Relaxed structures from a DFT study of gaseous GeF(NH2)2; name: diamidofluorogermanium

They can include metastable forms and fragments. An ion may have rearranged or come apart. Learned potentials proposed many of the starting structures.

The neutral form of GeF(NH2)2 (1 F, 1 Ge, 4 H and 2 N atoms, doublet), relaxed in ωB97X-D3(BJ):
8
pbc="F F F"
Ge -0.771 -0.197 -0.07
F -1.598 1.36 -0.04
N 0.244 -0.119 1.45
H -0.245 0.169 2.287
H 0.806 -0.939 1.64
N 0.436 -0.306 -1.444
H 1.091 0.468 -1.461
H 0.037 -0.436 -2.363

The cation of GeF(NH2)2 (1 F, 1 Ge, 4 H and 2 N atoms, charge +1, singlet), relaxed in ωB97X-D3(BJ):
8
pbc="F F F"
Ge -0.396 0.212 -0.02
F -1.877 1.004 -0.088
N 0.138 -0.207 1.569
H -0.422 0.023 2.379
H 1.008 -0.682 1.759
N 0.364 -0.065 -1.546
H 1.256 -0.527 -1.649
H -0.071 0.242 -2.405

The anion of GeF(NH2)2 (1 F, 1 Ge, 4 H and 2 N atoms, charge -1, singlet), relaxed in ωB97X-D3(BJ):
8
pbc="F F F"
Ge -0.831 -0.708 -0.09
F -1.616 1 0.052
N 0.404 -0.488 1.368
H 0.778 0.458 1.373
H -0.093 -0.597 2.246
N 0.45 -0.24 -1.444
H 0.947 0.611 -1.193
H -0.038 -0.037 -2.312
